Relaxed structures: P42/mnm MgF2(100) on Fm-3m PbS(100)

6 cells of MgF2(100) on 5 of PbS(100), with [010] along [01-3]; the film is strained by +3.5% and +2.5% in the plane and −3.1% along its normal. The learned potential PET-MAD placed the film on the substrate, for up to three pairs of terminations. DFT then relaxed up to 6 Å on each side of the interface, with the rest of the substrate held and the rest of the film rigid, and the same atoms of each slab alone.

The interface (96 F, 48 Mg, 40 Pb and 40 S atoms), relaxed in r2SCAN+rVV10:
224
Lattice="4.2033 8.4066 0 -8.4066 4.2033 0 0 0 56" pbc="T T F"
Pb -2.097 2.104 7.406
Pb -6.3 6.307 7.406
Pb -2.097 6.307 7.406
Pb 2.106 6.307 7.406
Pb -2.097 10.511 7.406
S -8.4 4.211 7.452
S -4.197 4.211 7.452
S 0.006 4.211 7.452
S -4.197 8.414 7.452
S 0.006 8.414 7.452
S -2.096 2.099 10.183
Pb -4.201 4.201 10.227
Pb 0.003 4.201 10.227
S -6.3 6.302 10.183
S -2.096 6.302 10.183
S 2.107 6.302 10.183
Pb -4.201 8.404 10.227
Pb 0.003 8.404 10.227
S -2.096 10.505 10.183
Pb -4.201 12.607 10.227
S 0 0 13.336
Pb -2.102 2.102 13.336
S -4.203 4.203 13.336
S 0 4.203 13.336
Pb -6.305 6.305 13.336
Pb -2.102 6.305 13.336
Pb 2.102 6.305 13.336
S -4.203 8.407 13.336
S 0 8.407 13.336
Pb -2.102 10.508 13.336
Pb 0 0 16.308
S -2.102 2.102 16.308
Pb -4.203 4.203 16.308
Pb 0 4.203 16.308
S -6.305 6.305 16.308
S -2.102 6.305 16.308
S 2.102 6.305 16.308
Pb -4.203 8.407 16.308
Pb 0 8.407 16.308
S -2.102 10.508 16.308
S 0 0 19.281
Pb -2.102 2.102 19.281
S -4.203 4.203 19.281
S 0 4.203 19.281
Pb -6.305 6.305 19.281
Pb -2.102 6.305 19.281
Pb 2.102 6.305 19.281
S -4.203 8.407 19.281
S 0 8.407 19.281
Pb -2.102 10.508 19.281
Pb 0 0 22.253
S -2.102 2.102 22.253
Pb -4.203 4.203 22.253
Pb 0 4.203 22.253
S -6.305 6.305 22.253
S -2.102 6.305 22.253
S 2.102 6.305 22.253
Pb -4.203 8.407 22.253
Pb 0 8.407 22.253
S -2.102 10.508 22.253
Pb -2.104 2.1 25.341
S -0.012 4.194 25.322
Pb -6.291 6.295 25.303
Pb -2.074 6.307 25.345
Pb 2.09 6.294 25.329
Pb -2.076 10.522 25.316
S -4.209 12.594 25.314
S -4.174 4.215 25.364
S -4.186 8.41 25.407
S 0.015 8.4 25.363
Pb -0.01 4.137 28.14
S -6.281 6.261 28.05
S -2.134 10.532 28.091
Pb -4.172 12.566 28.103
S -2.112 2.099 28.19
Pb -4.171 4.295 28.178
S -2.063 6.295 28.217
S 2.084 6.287 28.154
Pb 0.061 8.407 28.184
Pb -4.179 8.462 28.16
F -0.839 4.323 30.906
F -4.336 11.375 30.873
F -3.802 5.613 30.974
F -6.523 7.171 30.977
F 1.196 8.471 30.955
F -1.585 9.761 31.054
Mg -2.033 5.58 31.755
Mg 2.908 8.368 31.845
Mg -2.679 11.143 31.824
Mg 0.806 4.225 31.914
Mg -4.841 6.966 31.863
Mg 0.125 9.768 31.895
F -5.003 3.062 32.636
F -2.928 7.246 32.623
F -2.201 1.631 32.673
F -7.825 4.422 32.691
F -0.138 5.86 32.678
F -5.71 8.659 32.709
F -2.586 4.384 33.223
F 0.202 2.986 33.278
F -5.418 5.789 33.282
F 2.307 7.172 33.254
F -0.474 8.588 33.306
F -3.307 9.993 33.261
Mg -1.619 2.846 34.105
Mg -4.414 4.247 34.09
Mg -7.233 5.627 34.119
Mg 0.479 7.035 34.121
Mg -2.321 8.434 34.087
Mg -5.113 9.848 34.128
F -0.641 1.308 34.992
F -3.439 2.705 34.969
F -6.23 4.098 34.986
F 1.468 5.508 34.99
F -1.345 6.906 34.985
F -4.129 8.305 34.986
F -0.984 4.115 35.475
F -3.78 5.512 35.469
F -6.589 6.912 35.481
F 1.125 8.31 35.483
F -1.686 9.714 35.472
F -4.484 11.122 35.481
Mg 0.83 4.232 36.355
Mg -1.972 5.633 36.355
Mg -4.775 7.034 36.355
Mg 2.932 8.435 36.355
Mg 0.129 9.837 36.355
Mg -2.673 11.238 36.355
F -2.265 1.542 37.237
F -5.067 2.943 37.237
F -7.869 4.344 37.237
F -0.163 5.745 37.237
F -2.965 7.146 37.237
F -5.768 8.547 37.237
F 0.187 2.943 37.696
F -2.615 4.344 37.696
F -5.417 5.745 37.696
F 2.289 7.146 37.696
F -0.513 8.547 37.696
F -3.315 9.948 37.696
Mg -1.622 2.831 38.578
Mg -4.424 4.232 38.578
Mg -7.226 5.633 38.578
Mg 0.48 7.034 38.578
Mg -2.322 8.435 38.578
Mg -5.125 9.836 38.578
F -0.629 1.317 39.459
F -3.431 2.718 39.459
F -6.233 4.119 39.459
F 1.473 5.521 39.459
F -1.329 6.922 39.459
F -4.131 8.323 39.459
F -0.98 4.12 39.919
F -3.782 5.521 39.919
F -6.584 6.922 39.919
F 1.121 8.323 39.919
F -1.681 9.724 39.919
F -4.483 11.125 39.919
Mg 0.83 4.232 40.801
Mg -1.972 5.633 40.801
Mg -4.775 7.034 40.801
Mg 2.932 8.435 40.801
Mg 0.129 9.837 40.801
Mg -2.673 11.238 40.801
F -2.265 1.542 41.683
F -5.067 2.943 41.683
F -7.869 4.344 41.683
F -0.163 5.745 41.683
F -2.965 7.146 41.683
F -5.768 8.547 41.683
F 0.187 2.943 42.142
F -2.615 4.344 42.142
F -5.417 5.745 42.142
F 2.289 7.146 42.142
F -0.513 8.547 42.142
F -3.315 9.948 42.142
Mg -1.622 2.831 43.024
Mg -4.424 4.232 43.024
Mg -7.226 5.633 43.024
Mg 0.48 7.034 43.024
Mg -2.322 8.435 43.024
Mg -5.125 9.836 43.024
F -0.628 1.314 43.915
F -3.431 2.715 43.915
F -6.233 4.117 43.915
F 1.473 5.518 43.915
F -1.329 6.919 43.915
F -4.131 8.32 43.915
F -0.981 4.111 44.382
F -3.784 5.512 44.382
F -6.586 6.913 44.382
F 1.12 8.314 44.382
F -1.682 9.716 44.382
F -4.484 11.117 44.382
Mg 0.829 4.229 45.266
Mg -1.973 5.63 45.266
Mg -4.775 7.031 45.266
Mg 2.931 8.433 45.266
Mg 0.129 9.834 45.266
Mg -2.673 11.235 45.266
F -2.257 1.556 46.151
F -5.059 2.957 46.151
F -7.862 4.358 46.151
F -0.156 5.759 46.151
F -2.958 7.16 46.151
F -5.76 8.562 46.151
F 0.226 3.022 46.689
F -2.576 4.423 46.689
F -5.379 5.824 46.689
F 2.327 7.225 46.689
F -0.475 8.626 46.689
F -3.277 10.027 46.689
Mg -1.652 2.767 47.546
Mg -4.454 4.168 47.546
Mg -7.256 5.569 47.546
Mg 0.45 6.97 47.546
Mg -2.353 8.371 47.546
Mg -5.155 9.772 47.546
F -0.501 1.564 48.51
F -3.304 2.965 48.51
F -6.106 4.367 48.51
F 1.6 5.768 48.51
F -1.202 7.169 48.51
F -4.004 8.57 48.51

The strained slab of P42/mnm MgF2(100) alone (96 F and 48 Mg atoms), relaxed in r2SCAN+rVV10:
144
Lattice="4.2033 8.4066 0 -8.4066 4.2033 0 0 0 30.72" pbc="T T F"
F -0.859 4.343 6.564
F -3.661 5.744 6.564
F -6.463 7.145 6.564
F 1.243 8.546 6.565
F -1.559 9.947 6.565
F -4.361 11.348 6.564
Mg 0.8 4.159 7.508
Mg -2.002 5.56 7.508
Mg -4.804 6.961 7.509
Mg 2.902 8.362 7.508
Mg 0.1 9.763 7.509
Mg -2.702 11.164 7.509
F -2.222 1.617 8.364
F -5.024 3.018 8.364
F -7.826 4.419 8.364
F -0.12 5.82 8.364
F -2.923 7.221 8.364
F -5.725 8.622 8.364
F 0.197 2.953 8.908
F -2.605 4.354 8.908
F -5.407 5.755 8.908
F 2.299 7.156 8.908
F -0.503 8.557 8.908
F -3.305 9.958 8.908
Mg -1.619 2.823 9.781
Mg -4.421 4.224 9.781
Mg -7.223 5.625 9.781
Mg 0.483 7.026 9.781
Mg -2.319 8.427 9.781
Mg -5.122 9.829 9.781
F -0.627 1.304 10.669
F -3.429 2.705 10.669
F -6.231 4.107 10.669
F 1.475 5.508 10.669
F -1.327 6.909 10.669
F -4.13 8.31 10.669
F -0.976 4.11 11.135
F -3.778 5.511 11.135
F -6.581 6.912 11.135
F 1.125 8.313 11.135
F -1.677 9.714 11.136
F -4.479 11.115 11.136
Mg 0.832 4.224 12.027
Mg -1.971 5.625 12.027
Mg -4.773 7.026 12.027
Mg 2.933 8.427 12.027
Mg 0.131 9.828 12.027
Mg -2.671 11.229 12.027
F -2.263 1.534 12.909
F -5.065 2.935 12.909
F -7.867 4.336 12.909
F -0.161 5.737 12.909
F -2.964 7.138 12.909
F -5.766 8.539 12.909
F 0.189 2.935 13.368
F -2.613 4.336 13.368
F -5.415 5.737 13.368
F 2.291 7.138 13.368
F -0.511 8.539 13.368
F -3.313 9.94 13.368
Mg -1.62 2.823 14.25
Mg -4.422 4.224 14.25
Mg -7.224 5.625 14.25
Mg 0.482 7.026 14.25
Mg -2.321 8.427 14.25
Mg -5.123 9.828 14.25
F -0.627 1.309 15.131
F -3.429 2.71 15.131
F -6.231 4.111 15.131
F 1.475 5.512 15.131
F -1.327 6.913 15.131
F -4.129 8.314 15.131
F -0.978 4.111 15.591
F -3.78 5.512 15.591
F -6.583 6.913 15.591
F 1.123 8.315 15.591
F -1.679 9.716 15.591
F -4.481 11.117 15.591
Mg 0.832 4.224 16.473
Mg -1.971 5.625 16.473
Mg -4.773 7.026 16.473
Mg 2.933 8.427 16.473
Mg 0.131 9.828 16.473
Mg -2.671 11.229 16.473
F -2.263 1.534 17.355
F -5.065 2.935 17.355
F -7.867 4.336 17.355
F -0.161 5.737 17.355
F -2.964 7.138 17.355
F -5.766 8.539 17.355
F 0.189 2.935 17.813
F -2.613 4.336 17.813
F -5.415 5.737 17.813
F 2.291 7.138 17.813
F -0.511 8.539 17.813
F -3.313 9.94 17.813
Mg -1.62 2.823 18.695
Mg -4.422 4.224 18.695
Mg -7.224 5.625 18.695
Mg 0.482 7.026 18.695
Mg -2.321 8.427 18.695
Mg -5.123 9.828 18.695
F -0.627 1.306 19.587
F -3.429 2.707 19.587
F -6.231 4.108 19.587
F 1.475 5.509 19.587
F -1.327 6.91 19.587
F -4.129 8.311 19.587
F -0.979 4.103 20.054
F -3.782 5.504 20.054
F -6.584 6.905 20.054
F 1.122 8.306 20.054
F -1.68 9.707 20.054
F -4.482 11.108 20.054
Mg 0.831 4.221 20.938
Mg -1.971 5.622 20.938
Mg -4.773 7.023 20.938
Mg 2.933 8.424 20.938
Mg 0.131 9.825 20.938
Mg -2.671 11.226 20.938
F -2.255 1.548 21.823
F -5.058 2.949 21.823
F -7.86 4.35 21.823
F -0.154 5.751 21.823
F -2.956 7.152 21.823
F -5.758 8.553 21.823
F 0.228 3.013 22.361
F -2.575 4.414 22.361
F -5.377 5.815 22.361
F 2.329 7.216 22.361
F -0.473 8.618 22.361
F -3.275 10.019 22.361
Mg -1.65 2.758 23.218
Mg -4.452 4.159 23.218
Mg -7.255 5.561 23.218
Mg 0.451 6.962 23.218
Mg -2.351 8.363 23.218
Mg -5.153 9.764 23.218
F -0.5 1.556 24.182
F -3.302 2.957 24.182
F -6.104 4.358 24.182
F 1.602 5.759 24.182
F -1.2 7.16 24.182
F -4.002 8.562 24.182
